Relaxed structures: P-4m2 AlGaAs2(001) [zincblende (100)] on P21/m HfSe3(101)

8 cells of AlGaAs2(001) on 3 of HfSe3(101), with [110] along [010]; the film is strained by +1.8% and −1.2% in the plane and −0.3% along its normal. The learned potential PET-MAD placed the film on the substrate, for up to three pairs of terminations. DFT then relaxed up to 6 Å on each side of the interface, with the rest of the substrate held and the rest of the film rigid, and the same atoms of each slab alone.

The interface (32 Al, 64 As, 32 Ga, 30 Hf and 90 Se atoms), relaxed in r2SCAN+rVV10:
248
Lattice="11.1691 0 0 0 11.5024 0 0 0 57.6" pbc="T T F"
Se 0.933 5.642 6.902
Se 4.656 5.642 6.902
Se 8.379 5.642 6.902
Se 2.794 8.569 7.166
Se 6.518 8.569 7.166
Se 10.24 8.569 7.166
Se 2.79 0.481 8.102
Se 6.513 0.481 8.102
Se 10.236 0.481 8.102
Hf 0.929 9.959 8.439
Hf 4.653 9.959 8.439
Hf 8.376 9.959 8.439
Se 0.929 4.214 8.781
Se 4.652 4.214 8.781
Se 8.375 4.214 8.781
Hf 2.792 6.217 8.802
Hf 6.515 6.217 8.802
Hf 10.238 6.217 8.802
Se 0.93 7.772 10.038
Se 4.654 7.772 10.038
Se 8.377 7.772 10.038
Se 2.797 10.898 10.2
Se 6.52 10.898 10.2
Se 10.243 10.898 10.2
Se 0.93 2.458 11.39
Se 4.653 2.458 11.39
Se 8.376 2.458 11.39
Se 2.793 5.423 11.615
Se 6.516 5.423 11.615
Se 10.239 5.423 11.615
Se 2.792 9.044 12.736
Se 6.515 9.044 12.736
Se 10.238 9.044 12.736
Hf 0.931 7.037 12.758
Hf 4.654 7.037 12.758
Hf 8.377 7.037 12.758
Se 0.931 1.073 13.292
Se 4.654 1.073 13.292
Se 8.377 1.073 13.292
Hf 2.792 3.08 13.27
Hf 6.515 3.08 13.27
Hf 10.238 3.08 13.27
Se 0.931 4.69 14.399
Se 4.654 4.69 14.399
Se 8.377 4.69 14.399
Se 2.792 7.659 14.653
Se 6.515 7.659 14.653
Se 10.238 7.659 14.653
Se 0.931 10.872 15.776
Se 4.654 10.872 15.776
Se 8.377 10.872 15.776
Se 2.792 2.339 16.03
Se 6.515 2.339 16.03
Se 10.238 2.339 16.03
Se 2.792 5.955 17.137
Se 6.515 5.955 17.137
Se 10.238 5.955 17.137
Hf 0.931 3.949 17.159
Hf 4.654 3.949 17.159
Hf 8.377 3.949 17.159
Se 0.931 9.487 17.693
Se 4.654 9.487 17.693
Se 8.377 9.487 17.693
Hf 2.792 11.494 17.671
Hf 6.515 11.494 17.671
Hf 10.238 11.494 17.671
Se 0.931 1.601 18.8
Se 4.654 1.601 18.8
Se 8.377 1.601 18.8
Se 2.792 4.571 19.054
Se 6.515 4.571 19.054
Se 10.238 4.571 19.054
Se 0.931 7.783 20.177
Se 4.654 7.783 20.177
Se 8.377 7.783 20.177
Se 2.792 10.753 20.431
Se 6.515 10.753 20.431
Se 10.238 10.753 20.431
Se 2.792 2.867 21.538
Se 6.515 2.867 21.538
Se 10.238 2.867 21.538
Hf 0.931 0.86 21.56
Hf 4.654 0.86 21.56
Hf 8.377 0.86 21.56
Se 0.931 6.399 22.094
Se 4.654 6.399 22.094
Se 8.377 6.399 22.094
Hf 2.792 8.405 22.072
Hf 6.515 8.405 22.072
Hf 10.238 8.405 22.072
Se 0.939 10.015 23.203
Se 4.651 10.016 23.201
Se 8.37 10.015 23.203
Se 2.793 1.47 23.448
Se 6.512 1.477 23.453
Se 10.24 1.478 23.463
Se 0.934 4.536 24.7
Se 4.665 4.47 24.847
Se 2.792 7.66 24.81
Se 10.211 7.703 24.799
Se 8.367 4.406 24.894
Se 6.543 7.663 24.852
Hf 4.66 9.305 25.942
Se 6.524 11.313 25.927
Se 10.237 11.295 25.886
Hf 0.913 9.29 25.983
Hf 8.387 9.377 26.022
Se 2.779 11.317 26.05
Hf 10.297 5.543 26.438
Hf 2.745 5.456 26.476
Hf 6.518 5.472 26.54
Se 0.894 3.487 26.848
Se 4.673 3.524 27.065
Se 8.422 3.642 27.169
Se 4.628 6.982 27.635
Se 8.407 7.118 27.617
Se 0.917 6.981 27.662
Se 2.813 9.761 27.821
Se 6.416 9.947 27.888
Se 10.341 10.017 27.964
Ga 9.109 7.006 30.048
Ga 3.962 7.009 30.114
Ga 9.392 1.293 30.533
Ga 3.705 1.249 30.586
As 5.327 2.873 30.585
As 10.968 2.951 30.619
As 2.292 5.424 30.567
As 10.781 8.573 30.607
As 7.665 5.31 30.734
As 7.773 11.199 30.699
As 5.411 8.713 30.778
As 2.089 11.155 30.761
Al 0.997 6.997 32.04
Al 3.788 4.186 32.117
Al 0.954 1.333 32.203
Al 6.56 1.303 32.161
Al 9.341 4.169 32.151
Al 6.567 7.014 32.199
Al 3.752 9.917 32.195
Al 9.331 9.9 32.155
As 10.755 5.619 33.534
As 2.343 8.44 33.541
As 7.96 2.725 33.588
As 2.385 2.761 33.578
As 5.147 5.595 33.595
As 7.966 8.465 33.595
As 10.73 11.349 33.58
As 5.152 11.374 33.589
Ga 3.755 1.298 34.999
Ga 9.34 1.279 35
Ga 0.96 4.182 34.981
Ga 6.554 4.164 34.994
Ga 3.748 7.038 34.989
Ga 9.363 7.029 34.99
Ga 0.976 9.904 34.977
Ga 6.558 9.913 34.988
As 5.156 2.726 36.404
As 10.741 2.726 36.404
As 2.364 5.602 36.404
As 7.948 5.602 36.404
As 5.156 8.477 36.404
As 10.741 8.477 36.404
As 2.364 11.353 36.404
As 7.948 11.353 36.404
Al 0.967 1.288 37.815
Al 6.552 1.288 37.815
Al 3.76 4.164 37.815
Al 9.344 4.164 37.815
Al 0.967 7.04 37.815
Al 6.552 7.04 37.815
Al 3.76 9.915 37.815
Al 9.344 9.915 37.815
As 2.364 2.726 39.227
As 7.948 2.726 39.227
As 5.156 5.602 39.227
As 10.741 5.602 39.227
As 2.364 8.477 39.227
As 7.948 8.477 39.227
As 5.156 11.353 39.227
As 10.741 11.353 39.227
Ga 3.76 1.288 40.644
Ga 9.344 1.288 40.644
Ga 0.967 4.164 40.644
Ga 6.552 4.164 40.644
Ga 3.76 7.04 40.644
Ga 9.344 7.04 40.644
Ga 0.967 9.915 40.644
Ga 6.552 9.915 40.644
As 5.156 2.726 42.061
As 10.741 2.726 42.061
As 2.364 5.602 42.061
As 7.948 5.602 42.061
As 5.156 8.477 42.061
As 10.741 8.477 42.061
As 2.364 11.353 42.061
As 7.948 11.353 42.061
Al 0.967 1.288 43.472
Al 6.552 1.288 43.472
Al 3.76 4.164 43.472
Al 9.344 4.164 43.472
Al 0.967 7.04 43.472
Al 6.552 7.04 43.472
Al 3.76 9.915 43.472
Al 9.344 9.915 43.472
As 2.364 2.726 44.884
As 7.948 2.726 44.884
As 5.156 5.602 44.884
As 10.741 5.602 44.884
As 2.364 8.477 44.884
As 7.948 8.477 44.884
As 5.156 11.353 44.884
As 10.741 11.353 44.884
Ga 3.76 1.288 46.301
Ga 9.344 1.288 46.301
Ga 0.967 4.164 46.301
Ga 6.552 4.164 46.301
Ga 3.76 7.04 46.301
Ga 9.344 7.04 46.301
Ga 0.967 9.915 46.301
Ga 6.552 9.915 46.301
As 5.16 2.73 47.71
As 10.744 2.73 47.71
As 2.358 5.601 47.708
As 7.943 5.601 47.708
As 5.16 8.481 47.71
As 10.744 8.481 47.71
As 2.358 11.352 47.708
As 7.943 11.352 47.708
Al 0.965 1.286 49.146
Al 6.549 1.286 49.146
Al 3.757 4.164 49.139
Al 9.342 4.164 49.139
Al 0.965 7.037 49.146
Al 6.549 7.037 49.146
Al 3.757 9.915 49.139
Al 9.342 9.915 49.139
As 4.948 0.045 50.632
As 10.533 0.045 50.632
As 2.561 2.534 50.631
As 8.145 2.534 50.631
As 4.948 5.796 50.632
As 10.533 5.796 50.632
As 2.561 8.286 50.631
As 8.145 8.286 50.631
Ga 0.958 4.162 50.68
Ga 6.542 4.162 50.68
Ga 0.958 9.913 50.68
Ga 6.542 9.913 50.68

The strained slab of P-4m2 AlGaAs2(001) [zincblende (100)] alone (32 Al, 64 As and 32 Ga atoms), relaxed in r2SCAN+rVV10:
128
Lattice="11.1691 0 0 0 11.5024 0 0 0 33.6" pbc="T T F"
Ga 3.758 1.28 6.708
Ga 9.343 1.28 6.709
Ga 3.759 7.031 6.707
Ga 9.343 7.031 6.708
As 5.354 2.908 6.804
As 10.939 2.908 6.805
As 2.163 5.403 6.804
As 7.747 5.403 6.805
As 5.355 8.658 6.803
As 10.94 8.659 6.804
As 2.163 11.154 6.805
As 7.747 11.155 6.806
Al 0.966 1.28 8.314
Al 6.55 1.28 8.315
Al 3.758 4.156 8.303
Al 9.343 4.156 8.304
Al 0.967 7.03 8.314
Al 6.551 7.031 8.314
Al 3.759 9.906 8.303
Al 9.344 9.906 8.303
As 2.367 2.717 9.736
As 7.952 2.717 9.736
As 5.152 5.593 9.736
As 10.737 5.593 9.736
As 2.367 8.468 9.735
As 7.952 8.468 9.736
As 5.152 11.343 9.736
As 10.736 11.343 9.736
Ga 0.968 4.154 11.148
Ga 6.552 4.155 11.148
Ga 0.968 9.905 11.148
Ga 6.552 9.906 11.148
Ga 3.76 1.279 11.151
Ga 9.344 1.279 11.151
Ga 3.76 7.03 11.15
Ga 9.344 7.03 11.151
As 5.157 2.716 12.563
As 10.741 2.716 12.563
As 2.364 5.592 12.563
As 7.949 5.592 12.563
As 5.157 8.467 12.563
As 10.741 8.467 12.563
As 2.364 11.343 12.563
As 7.949 11.343 12.563
Al 0.968 1.278 13.975
Al 6.553 1.278 13.975
Al 3.76 4.154 13.975
Al 9.345 4.154 13.975
Al 0.968 7.029 13.975
Al 6.553 7.029 13.975
Al 3.76 9.905 13.975
Al 9.345 9.905 13.975
As 2.364 2.716 15.386
As 7.949 2.716 15.386
As 5.157 5.592 15.386
As 10.741 5.592 15.386
As 2.364 8.467 15.386
As 7.949 8.467 15.386
As 5.157 11.343 15.386
As 10.741 11.343 15.386
Ga 3.76 1.278 16.803
Ga 9.345 1.278 16.803
Ga 0.968 4.154 16.803
Ga 6.553 4.154 16.803
Ga 3.76 7.029 16.803
Ga 9.345 7.029 16.803
Ga 0.968 9.905 16.803
Ga 6.553 9.905 16.803
As 5.157 2.716 18.221
As 10.741 2.716 18.221
As 2.364 5.592 18.221
As 7.949 5.592 18.221
As 5.157 8.467 18.221
As 10.741 8.467 18.221
As 2.364 11.343 18.221
As 7.949 11.343 18.221
Al 0.968 1.278 19.632
Al 6.553 1.278 19.632
Al 3.76 4.154 19.632
Al 9.345 4.154 19.632
Al 0.968 7.029 19.632
Al 6.553 7.029 19.632
Al 3.76 9.905 19.632
Al 9.345 9.905 19.632
As 2.364 2.716 21.043
As 7.949 2.716 21.043
As 5.157 5.592 21.043
As 10.741 5.592 21.043
As 2.364 8.467 21.043
As 7.949 8.467 21.043
As 5.157 11.343 21.043
As 10.741 11.343 21.043
Ga 3.76 1.278 22.46
Ga 9.345 1.278 22.46
Ga 0.968 4.154 22.46
Ga 6.553 4.154 22.46
Ga 3.76 7.029 22.46
Ga 9.345 7.029 22.46
Ga 0.968 9.905 22.46
Ga 6.553 9.905 22.46
As 5.16 2.719 23.869
As 10.745 2.719 23.869
As 2.359 5.591 23.867
As 7.944 5.591 23.867
As 5.16 8.471 23.869
As 10.745 8.471 23.869
As 2.359 11.342 23.867
As 7.944 11.342 23.867
Al 0.965 1.276 25.305
Al 6.55 1.276 25.305
Al 3.758 4.154 25.298
Al 9.342 4.154 25.298
Al 0.965 7.027 25.305
Al 6.55 7.027 25.305
Al 3.758 9.905 25.298
Al 9.342 9.905 25.298
As 4.949 0.035 26.791
As 10.534 0.035 26.791
As 2.561 2.524 26.791
As 8.146 2.524 26.791
Ga 0.958 4.151 26.839
Ga 6.543 4.151 26.839
As 4.949 5.786 26.791
As 10.534 5.786 26.791
As 2.561 8.275 26.791
As 8.146 8.275 26.791
Ga 0.958 9.903 26.839
Ga 6.543 9.903 26.839

The interface (32 Al, 64 As, 32 Ga, 30 Hf and 90 Se atoms), relaxed in r2SCAN+rVV10:
248
Lattice="11.1691 0 0 0 11.5024 0 0 0 60.48" pbc="T T F"
Se 0.931 6.088 6.816
Se 4.654 6.088 6.816
Se 8.377 6.088 6.816
Se 0.929 4.337 8.412
Se 4.652 4.337 8.412
Se 8.375 4.337 8.412
Hf 2.791 6.304 8.837
Hf 6.514 6.304 8.837
Hf 10.237 6.304 8.837
Se 0.929 7.945 9.777
Se 4.652 7.945 9.777
Se 8.375 7.945 9.777
Se 0.927 2.503 11.079
Se 4.65 2.503 11.079
Se 8.373 2.503 11.079
Se 2.79 5.427 11.398
Se 6.513 5.427 11.398
Se 10.236 5.427 11.398
Hf 0.927 7.086 12.484
Hf 4.65 7.086 12.484
Hf 8.373 7.086 12.484
Se 2.785 9.075 12.491
Se 6.508 9.075 12.491
Se 10.231 9.075 12.491
Se 0.934 1.066 12.941
Se 4.658 1.066 12.941
Se 8.381 1.066 12.941
Hf 2.79 3.076 12.989
Hf 6.513 3.076 12.989
Hf 10.236 3.076 12.989
Se 0.931 4.69 14.122
Se 4.654 4.69 14.122
Se 8.377 4.69 14.122
Se 2.792 7.659 14.376
Se 6.515 7.659 14.376
Se 10.238 7.659 14.376
Se 0.931 10.872 15.499
Se 4.654 10.872 15.499
Se 8.377 10.872 15.499
Se 2.792 2.339 15.753
Se 6.515 2.339 15.753
Se 10.238 2.339 15.753
Hf 0.931 3.949 16.882
Hf 4.654 3.949 16.882
Hf 8.377 3.949 16.882
Se 2.792 5.955 16.86
Se 6.515 5.955 16.86
Se 10.238 5.955 16.86
Se 0.931 9.487 17.415
Se 4.654 9.487 17.415
Se 8.377 9.487 17.415
Hf 2.792 11.494 17.393
Hf 6.515 11.494 17.393
Hf 10.238 11.494 17.393
Se 0.931 1.601 18.522
Se 4.654 1.601 18.522
Se 8.377 1.601 18.522
Se 2.792 4.571 18.776
Se 6.515 4.571 18.776
Se 10.238 4.571 18.776
Se 0.931 7.783 19.9
Se 4.654 7.783 19.9
Se 8.377 7.783 19.9
Se 2.792 10.753 20.154
Se 6.515 10.753 20.154
Se 10.238 10.753 20.154
Hf 0.931 0.86 21.283
Hf 4.654 0.86 21.283
Hf 8.377 0.86 21.283
Se 2.792 2.867 21.261
Se 6.515 2.867 21.261
Se 10.238 2.867 21.261
Se 0.931 6.399 21.816
Se 4.654 6.399 21.816
Se 8.377 6.399 21.816
Hf 2.792 8.405 21.794
Hf 6.515 8.405 21.794
Hf 10.238 8.405 21.794
Se 0.931 10.015 22.923
Se 4.654 10.015 22.923
Se 8.377 10.015 22.923
Se 2.792 1.482 23.178
Se 6.515 1.482 23.178
Se 10.238 1.482 23.178
Se 0.931 4.695 24.301
Se 4.654 4.695 24.301
Se 8.377 4.695 24.301
Se 2.792 7.664 24.555
Se 6.515 7.664 24.555
Se 10.238 7.664 24.555
Hf 0.925 9.3 25.685
Hf 4.654 9.3 25.684
Hf 8.38 9.283 25.714
Se 2.794 11.287 25.679
Se 6.521 11.274 25.719
Se 10.228 11.27 25.688
Se 0.926 3.293 26.199
Se 4.668 3.301 26.211
Se 8.373 3.293 26.203
Hf 2.789 5.263 26.185
Hf 6.531 5.287 26.197
Hf 10.227 5.291 26.168
Se 0.92 6.931 27.224
Se 4.653 6.928 27.257
Se 8.396 6.938 27.334
Se 2.787 9.894 27.603
Se 6.505 9.869 27.63
Se 10.254 9.902 27.631
Se 2.778 4.322 28.921
Se 10.207 4.348 28.861
Se 6.536 4.443 28.904
Hf 0.886 6.026 29.712
Hf 4.592 6.042 29.729
Hf 8.469 6.024 29.939
Se 2.801 8.011 29.995
Se 6.448 7.9 30.319
Se 10.364 8.054 30.359
Se 2.477 6.345 31.784
Se 10.279 5.021 31.879
Se 6.915 5.631 32.058
Ga 0.512 8.17 32.554
Ga 6.195 8.011 32.911
Ga 0.245 2.871 33.112
As 10.049 0.987 33.442
As 1.961 9.85 33.485
As 7.659 9.798 33.521
As 4.406 0.74 33.557
Ga 5.945 2.401 33.624
As 2.178 4.091 33.677
As 10.339 6.593 33.807
As 7.47 4.131 33.972
As 4.496 6.785 34.012
Al 0.425 11.121 34.934
Al 6.091 11.008 35.034
Al 3.282 2.392 35.13
Al 8.71 8.275 35.087
Al 3.144 8.4 35.146
Al 9.031 2.401 35.151
Al 0.678 5.292 35.242
Al 5.936 5.499 35.41
As 1.806 1.003 36.501
As 7.441 1.06 36.479
As 10.25 9.665 36.451
As 4.604 3.869 36.624
As 10.3 3.924 36.579
As 1.877 6.878 36.617
As 4.647 9.733 36.56
As 7.502 6.837 36.654
Ga 8.864 11.1 37.927
Ga 0.5 2.461 37.98
Ga 6.073 2.476 37.983
Ga 3.244 5.388 37.997
Ga 8.883 5.36 37.999
Ga 0.434 8.277 37.978
Ga 6.029 8.282 37.978
Ga 3.257 11.146 37.962
As 4.66 1.06 39.392
As 10.245 1.06 39.392
As 1.868 3.936 39.392
As 7.453 3.936 39.392
As 4.66 6.812 39.392
As 10.245 6.812 39.392
As 1.868 9.687 39.392
As 7.453 9.687 39.392
Al 3.264 2.498 40.803
Al 8.849 2.498 40.803
Al 0.472 5.374 40.803
Al 6.056 5.374 40.803
Al 3.264 8.25 40.803
Al 8.849 8.25 40.803
Al 0.472 11.125 40.803
Al 6.056 11.125 40.803
As 1.868 1.06 42.214
As 7.453 1.06 42.214
As 4.66 3.936 42.214
As 10.245 3.936 42.214
As 1.868 6.812 42.214
As 7.453 6.812 42.214
As 4.66 9.687 42.214
As 10.245 9.687 42.214
Ga 0.472 2.498 43.631
Ga 6.056 2.498 43.631
Ga 3.264 5.374 43.631
Ga 8.849 5.374 43.631
Ga 0.472 8.25 43.631
Ga 6.056 8.25 43.631
Ga 3.264 11.125 43.631
Ga 8.849 11.125 43.631
As 4.66 1.06 45.049
As 10.245 1.06 45.049
As 1.868 3.936 45.049
As 7.453 3.936 45.049
As 4.66 6.812 45.049
As 10.245 6.812 45.049
As 1.868 9.687 45.049
As 7.453 9.687 45.049
Al 3.264 2.498 46.46
Al 8.849 2.498 46.46
Al 0.472 5.374 46.46
Al 6.056 5.374 46.46
Al 3.264 8.25 46.46
Al 8.849 8.25 46.46
Al 0.472 11.125 46.46
Al 6.056 11.125 46.46
As 1.868 1.06 47.871
As 7.453 1.06 47.871
As 4.66 3.936 47.871
As 10.245 3.936 47.871
As 1.868 6.812 47.871
As 7.453 6.812 47.871
As 4.66 9.687 47.871
As 10.245 9.687 47.871
Ga 0.472 2.498 49.288
Ga 6.056 2.498 49.288
Ga 3.264 5.374 49.288
Ga 8.849 5.374 49.288
Ga 0.472 8.25 49.288
Ga 6.056 8.25 49.288
Ga 3.264 11.125 49.288
Ga 8.849 11.125 49.288
As 4.655 1.06 50.695
As 10.239 1.06 50.695
As 1.872 3.94 50.697
As 7.457 3.94 50.697
As 4.655 6.811 50.695
As 10.239 6.811 50.695
As 1.872 9.691 50.697
As 7.457 9.691 50.697
Al 3.261 2.496 52.133
Al 8.846 2.496 52.133
Al 0.469 5.374 52.126
Al 6.054 5.374 52.126
Al 3.261 8.247 52.133
Al 8.846 8.247 52.133
Al 0.469 11.125 52.126
Al 6.054 11.125 52.126
As 1.66 1.255 53.62
As 7.245 1.255 53.62
As 4.857 3.744 53.619
As 10.442 3.744 53.619
As 1.66 7.006 53.62
As 7.245 7.006 53.62
As 4.857 9.495 53.619
As 10.442 9.495 53.619
Ga 3.254 5.372 53.667
Ga 8.839 5.372 53.667
Ga 3.254 11.123 53.667
Ga 8.839 11.123 53.667
